Relaxed crystal structures

CsAg2Sb2 (P4/mmm), relaxed in r2SCAN:
{"group": "P4/mmm", "cell": {"a": 4.57, "c": 7.584}, "sites": [["Cs", "1a", 0, 0, 0], ["Ag", "2e", 0, 0.5, 0.5], ["Sb", "2h", 0.5, 0.5, 0.2872]]}

Rb3Ag3Sb2 (R-3m), relaxed in r2SCAN:
{"group": "R-3m", "cell": {"a": 6.399, "c": 23.004}, "sites": [["Rb", "6c", 0, 0, 0.0867], ["Rb", "3b", 0, 0, 0.5], ["Ag", "9e", 0.5, 0, 0], ["Sb", "6c", 0, 0, 0.2468]]}

CsRb2Ag3Sb2 (R-3m), no spin, relaxed in r2SCAN:
{"group": "R-3m", "cell": {"a": 6.461, "c": 23.154}, "sites": [["Rb", "6c", 0, 0, 0.0866], ["Cs", "3b", 0, 0, 0.5], ["Ag", "9e", 0.5, 0, 0], ["Sb", "6c", 0, 0, 0.2484]]}

Cs2AgSb (Cmcm), no spin, relaxed in r2SCAN:
{"group": "Cmcm", "cell": {"a": 11.671, "b": 8.492, "c": 6.864}, "sites": [["Cs", "8g", 0.1678, 0.6564, 0.25], ["Ag", "4a", 0, 0, 0], ["Sb", "4c", 0, 0.245, 0.25]]}

Cs2RbAg3Sb2 (R-3m), relaxed in r2SCAN:
{"group": "R-3m", "cell": {"a": 6.665, "c": 23.109}, "sites": [["Cs", "6c", 0, 0, 0.0863], ["Rb", "3b", 0, 0, 0.5], ["Ag", "9e", 0.5, 0, 0], ["Sb", "6c", 0, 0, 0.2508]]}
